Relaxed surfaces of TiNb3O6 (R-3)

Miller indices refer to the conventional cell with roughly a = 8.0 Å, c = 14.5 Å. A slab's termination, or an adsorbate's site, needn't be the most stable one. Unless it was free, the lattice is the bulk crystal's, which may come from another functional.

A (10-11) slab with H added as an adsorbate (1 H, 12 Nb, 24 O and 4 Ti atoms, net moment 1 μB), relaxed in r2SCAN+U with the first 13 atoms held:
41
Lattice="6.6397 0 0 -1.8993 6.3623 0 0 0 26.3028" pbc="T T F"
O 0.654 4.787 6.208
O 3.375 3.417 6.672
Nb 1.311 3.122 6.959
O -0.6 2.38 7.202
Ti 4.264 1.854 7.385
O 2.266 1.307 7.59
O 2.634 6.356 7.679
Nb 0.708 5.555 7.991
Nb 3.249 4.554 8.432
O -1.245 5.107 8.591
O 4.098 2.616 9.096
Nb -0.397 3.234 9.156
Nb 2.084 2.151 9.564
O 0.208 1.385 9.867
O 2.469 0.051 10.072
O 3.453 5.339 10.363
Ti -1.423 5.984 10.5
Nb 1.529 4.672 10.614
O -0.516 4.165 10.992
O 2.239 2.869 11.462
O -1.31 6.312 12.351
O 1.446 5.015 12.823
Nb -0.587 4.508 13.186
Ti 2.363 3.19 13.312
O 4.127 3.82 13.42
O 0.352 2.768 13.767
O 2.596 1.436 13.957
Nb 0.711 0.648 14.265
O 5.338 0.186 14.68
Nb 1.307 5.95 14.658
O 2.181 4.089 15.225
Nb 4.321 4.654 15.307
Nb 0.217 3.63 15.809
O 4.916 2.856 16.055
O 0.536 1.474 16.301
Ti 5.173 1.051 16.403
O 3.396 0.433 16.621
Nb -0.341 6.046 16.858
O 4.141 5.662 17.295
O 0.264 4.372 17.635
H 3.741 5.124 17.987

A (10-11) slab with H added as an adsorbate (1 H, 12 Nb, 24 O and 4 Ti atoms, net moment 1 μB), relaxed in r2SCAN+U with the first 13 atoms held:
41
Lattice="6.6397 0 0 -1.8993 6.3623 0 0 0 26.3028" pbc="T T F"
O 0.654 4.787 6.208
O 3.375 3.417 6.672
Nb 1.311 3.122 6.959
O -0.6 2.38 7.202
Ti 4.264 1.854 7.385
O 2.266 1.307 7.59
O 2.634 6.356 7.679
Nb 0.708 5.555 7.991
Nb 3.249 4.554 8.432
O -1.245 5.107 8.591
O 4.098 2.616 9.096
Nb -0.397 3.234 9.156
Nb 2.084 2.151 9.564
O 0.209 1.385 9.866
O 2.469 0.051 10.074
O 3.452 5.339 10.363
Ti -1.424 5.984 10.504
Nb 1.528 4.672 10.614
O -0.517 4.165 10.991
O 2.236 2.869 11.464
O -1.319 6.316 12.353
O 1.447 5.018 12.825
Nb -0.59 4.515 13.181
Ti 2.34 3.182 13.319
O 4.13 3.808 13.427
O 0.347 2.766 13.761
O 2.598 1.434 13.965
Nb 0.706 0.643 14.276
O 5.363 0.129 14.736
Nb 1.318 5.956 14.66
O 2.177 4.073 15.215
Nb 4.313 4.642 15.297
Nb 0.209 3.634 15.811
O 4.909 2.935 16.182
O 0.517 1.467 16.282
Ti 5.143 1.098 16.503
O 3.393 0.412 16.624
Nb -0.355 6.048 16.851
O 4.152 5.591 17.259
O 0.284 4.39 17.624
H 3.749 5.098 17.978

A (10-11) slab with H added as an adsorbate (1 H, 12 Nb, 24 O and 4 Ti atoms, net moment 1 μB), relaxed in r2SCAN+U with the first 13 atoms held:
41
Lattice="6.6397 0 0 -1.8993 6.3623 0 0 0 26.3028" pbc="T T F"
O 0.654 4.787 6.208
O 3.375 3.417 6.672
Nb 1.311 3.122 6.959
O -0.6 2.38 7.202
Ti 4.264 1.854 7.385
O 2.266 1.307 7.59
O 2.634 6.356 7.679
Nb 0.708 5.555 7.991
Nb 3.249 4.554 8.432
O -1.245 5.107 8.591
O 4.098 2.616 9.096
Nb -0.397 3.234 9.156
Nb 2.084 2.151 9.564
O 0.208 1.381 9.851
O 2.464 0.053 10.069
O 3.446 5.346 10.362
Ti -1.425 5.964 10.448
Nb 1.526 4.669 10.617
O -0.52 4.164 10.986
O 2.226 2.896 11.469
O -1.332 6.299 12.321
O 1.45 5.052 12.819
Nb -0.583 4.524 13.213
Ti 2.395 3.307 13.344
O 4.126 3.887 13.435
O 0.303 2.798 13.832
O 2.529 1.515 13.932
Nb 0.655 0.699 14.101
O 5.367 0.294 14.743
Nb 1.289 6.06 14.681
O 2.177 4.165 15.215
Nb 4.322 4.759 15.383
Nb 0.207 3.727 15.816
O 4.957 2.951 16.139
O 3.357 0.546 16.545
Ti 5.225 1.09 16.611
Nb -0.369 6.104 16.912
O 0.694 1.805 16.978
O 4.231 5.822 17.191
O 0.322 4.475 17.632
H 0.9 2.298 17.787

A (10-11) slab with H added as an adsorbate (1 H, 12 Nb, 24 O and 4 Ti atoms, net moment 1 μB), relaxed in r2SCAN+U with the first 13 atoms held:
41
Lattice="6.6397 0 0 -1.8993 6.3623 0 0 0 26.3028" pbc="T T F"
O 0.654 4.787 6.208
O 3.375 3.417 6.672
Nb 1.311 3.122 6.959
O -0.6 2.38 7.202
Ti 4.264 1.854 7.385
O 2.266 1.307 7.59
O 2.634 6.356 7.679
Nb 0.708 5.555 7.991
Nb 3.249 4.554 8.432
O -1.245 5.107 8.591
O 4.098 2.616 9.096
Nb -0.397 3.234 9.156
Nb 2.084 2.151 9.564
O 0.209 1.385 9.864
O 2.472 0.05 10.068
O 3.451 5.34 10.363
Ti -1.424 5.983 10.501
Nb 1.525 4.673 10.614
O -0.52 4.166 10.988
O 2.235 2.866 11.468
O -1.294 6.319 12.344
O 1.43 5.028 12.826
Nb -0.615 4.511 13.183
Ti 2.341 3.18 13.32
O 4.105 3.834 13.418
O 0.348 2.772 13.737
O 2.62 1.431 13.991
Nb 0.701 0.649 14.276
Nb 1.309 5.941 14.64
O 5.344 0.176 14.681
O 2.157 4.092 15.216
Nb 4.291 4.651 15.339
Nb 0.206 3.629 15.797
O 4.893 2.855 16.103
O 0.704 1.533 16.234
Ti 5.345 1.072 16.477
O 3.482 0.238 16.803
Nb -0.511 6.007 16.844
O 4.16 5.693 17.175
H 1.854 5.814 17.318
O 0.327 4.382 17.584

A (10-11) slab with H added as an adsorbate (1 H, 12 Nb, 24 O and 4 Ti atoms, net moment 1 μB), relaxed in r2SCAN+U with the first 13 atoms held:
41
Lattice="6.6397 0 0 -1.8993 6.3623 0 0 0 26.3028" pbc="T T F"
O 0.654 4.787 6.208
O 3.375 3.417 6.672
Nb 1.311 3.122 6.959
O -0.6 2.38 7.202
Ti 4.264 1.854 7.385
O 2.266 1.307 7.59
O 2.634 6.356 7.679
Nb 0.708 5.555 7.991
Nb 3.249 4.554 8.432
O -1.245 5.107 8.591
O 4.098 2.616 9.096
Nb -0.397 3.234 9.156
Nb 2.084 2.151 9.564
O 0.208 1.383 9.858
O 2.469 0.051 10.071
O 3.451 5.34 10.366
Ti -1.424 5.978 10.487
Nb 1.527 4.672 10.617
O -0.521 4.169 10.987
O 2.236 2.869 11.462
O -1.314 6.325 12.348
O 1.447 5.022 12.821
Nb -0.608 4.512 13.184
Ti 2.358 3.219 13.317
O 4.103 3.854 13.423
O 0.321 2.769 13.748
O 2.573 1.445 13.973
Nb 0.702 0.629 14.23
Nb 1.306 5.965 14.681
O 5.382 0.209 14.776
O 2.163 4.074 15.219
Nb 4.303 4.662 15.368
Nb 0.174 3.633 15.738
O 4.943 2.825 16.098
O 0.865 1.603 16.317
H 1.77 1.913 16.499
O 3.304 0.456 16.604
Ti 5.154 0.984 16.626
Nb -0.378 5.9 16.931
O 4.236 5.764 17.204
O 0.323 4.276 17.611

A (10-11) slab with H added as an adsorbate (1 H, 12 Nb, 24 O and 4 Ti atoms, net moment 1 μB), relaxed in r2SCAN+U with the first 13 atoms held:
41
Lattice="6.6397 0 0 -1.8993 6.3623 0 0 0 26.3028" pbc="T T F"
O 0.654 4.787 6.208
O 3.375 3.417 6.672
Nb 1.311 3.122 6.959
O -0.6 2.38 7.202
Ti 4.264 1.854 7.385
O 2.266 1.307 7.59
O 2.634 6.356 7.679
Nb 0.708 5.555 7.991
Nb 3.249 4.554 8.432
O -1.245 5.107 8.591
O 4.098 2.616 9.096
Nb -0.397 3.234 9.156
Nb 2.084 2.151 9.564
O 0.182 1.401 9.88
O 2.463 0.059 10.075
O 3.454 5.332 10.37
Ti -1.421 6.005 10.487
Nb 1.534 4.677 10.619
O -0.509 4.173 10.99
O 2.232 2.872 11.461
O -1.307 6.319 12.341
O 1.444 5.012 12.819
Nb -0.613 4.528 13.178
Ti 2.37 3.189 13.313
O 4.113 3.838 13.428
O 0.326 2.781 13.755
O 2.621 1.428 13.921
Nb 0.697 0.655 14.262
O 5.37 0.165 14.717
Nb 1.327 5.969 14.667
O 2.163 4.083 15.224
Nb 4.311 4.644 15.379
Nb 0.203 3.599 15.705
O 0.676 1.52 16.197
O 4.946 2.873 16.169
Ti 5.231 0.996 16.537
O 3.366 0.382 16.6
Nb -0.421 6.1 16.795
O 4.214 5.709 17.184
O 0.355 4.334 17.683
H 1.19 4.314 18.156

A (10-11) slab (12 Nb, 24 O and 4 Ti atoms), relaxed in r2SCAN+U with the first 13 atoms held:
40
Lattice="6.6397 0 0 -1.8993 6.3623 0 0 0 26.3028" pbc="T T F"
O 0.654 4.787 6.208
O 3.375 3.417 6.672
Nb 1.311 3.122 6.959
O -0.6 2.38 7.202
Ti 4.264 1.854 7.385
O 2.266 1.307 7.59
O 2.634 6.356 7.679
Nb 0.708 5.555 7.991
Nb 3.249 4.554 8.432
O -1.245 5.107 8.591
O 4.098 2.616 9.096
Nb -0.397 3.234 9.156
Nb 2.084 2.151 9.564
O 0.183 1.401 9.883
O 2.462 0.06 10.075
O 3.454 5.334 10.371
Ti -1.422 6.002 10.489
Nb 1.533 4.677 10.615
O -0.509 4.173 10.989
O 2.238 2.878 11.457
O -1.306 6.317 12.347
O 1.441 5.022 12.814
Nb -0.601 4.518 13.189
Ti 2.354 3.193 13.315
O 4.118 3.86 13.433
O 0.371 2.773 13.729
O 2.648 1.432 13.92
Nb 0.747 0.681 14.24
Nb 1.329 5.961 14.648
O 5.373 0.215 14.708
O 2.178 4.088 15.212
Nb 4.324 4.641 15.371
Nb 0.224 3.64 15.813
O 4.939 2.839 16.125
O 0.566 1.526 16.214
Ti 5.208 0.978 16.418
O 3.432 0.453 16.602
Nb -0.378 6.073 16.845
O 4.197 5.779 17.133
O 0.281 4.409 17.595
